Relaxed crystal structures

PrSiS3 (P21/c), relaxed in r2SCAN+rVV10:
{"group": "P2_1/c", "cell": {"a": 6.583, "b": 7.511, "c": 11.017, "beta": 124.06}, "sites": [["Pr", "4e", 0.2091, 0.1259, 0.2513], ["Si", "4e", 0.1464, 0.603, 0.0684], ["S", "4e", 0.0683, 0.1836, 0.9319], ["S", "4e", 0.2907, 0.6855, 0.9469], ["S", "4e", 0.406, 0.0129, 0.7724]]}

Na2Si2S5 (Cmcm), relaxed in r2SCAN+rVV10:
{"group": "Cmcm", "cell": {"a": 12.684, "b": 12.511, "c": 10.334}, "sites": [["Na", "8e", 0.3478, 0, 0], ["Na", "8g", 0.1634, 0.2484, 0.25], ["Si", "8g", 0.1355, 0.9506, 0.25], ["Si", "8f", 0, 0.7534, 0.0828], ["S", "16h", 0.1403, 0.8507, 0.0801], ["S", "4c", 0, 0.0516, 0.25], ["S", "4c", 0, 0.6536, 0.25], ["S", "8g", 0.2684, 0.0432, 0.25], ["S", "8f", 0, 0.6575, 0.9208]]}

SiS2 (I41/acd), relaxed in r2SCAN+rVV10:
{"group": "I4_1/acd", "origin": 2, "cell": {"a": 10.969, "c": 18.066}, "sites": [["Si", "32g", 0.0865, 0.125, 0.3106], ["S", "16d", 0, 0.25, 0.2364], ["S", "16e", 0.1968, 0, 0.25], ["S", "32g", 0.2266, 0.2118, 0.374]]}

Si3Se2S4 (Fdd2), relaxed in r2SCAN+rVV10:
{"group": "Fdd2", "cell": {"a": 11.512, "b": 22.489, "c": 6.865}, "sites": [["Si", "8a", 0, 0, 0], ["Si", "16b", 0.1323, 0.1382, 0.9948], ["Se", "16b", 0.0535, 0.0732, 0.2119], ["S", "16b", 0.1525, 0.977, 0.8377], ["S", "16b", 0.0645, 0.1272, 0.7049]]}

GeSi2S6 (Fdd2), relaxed in r2SCAN+rVV10:
{"group": "Fdd2", "cell": {"a": 11.345, "b": 22.241, "c": 6.859}, "sites": [["Ge", "8a", 0, 0, 0], ["Si", "16b", 0.124, 0.1373, -0.0064], ["S", "16b", 0.0494, 0.0756, 0.1978], ["S", "16b", 0.1641, 0.9764, 0.8378], ["S", "16b", 0.0591, 0.1257, 0.7026]]}

SiS2 (Fdd2), relaxed in r2SCAN:
{"group": "Fdd2", "cell": {"a": 10.8, "b": 21.987, "c": 7.778}, "sites": [["Si", "8a", 0, 0, 0], ["Si", "16b", 0.1371, 0.1364, 1.0118], ["S", "16b", 0.0465, 0.072, 0.174], ["S", "16b", 0.1599, 0.9749, 0.8542], ["S", "16b", 0.0826, 0.1291, 0.7474]]}
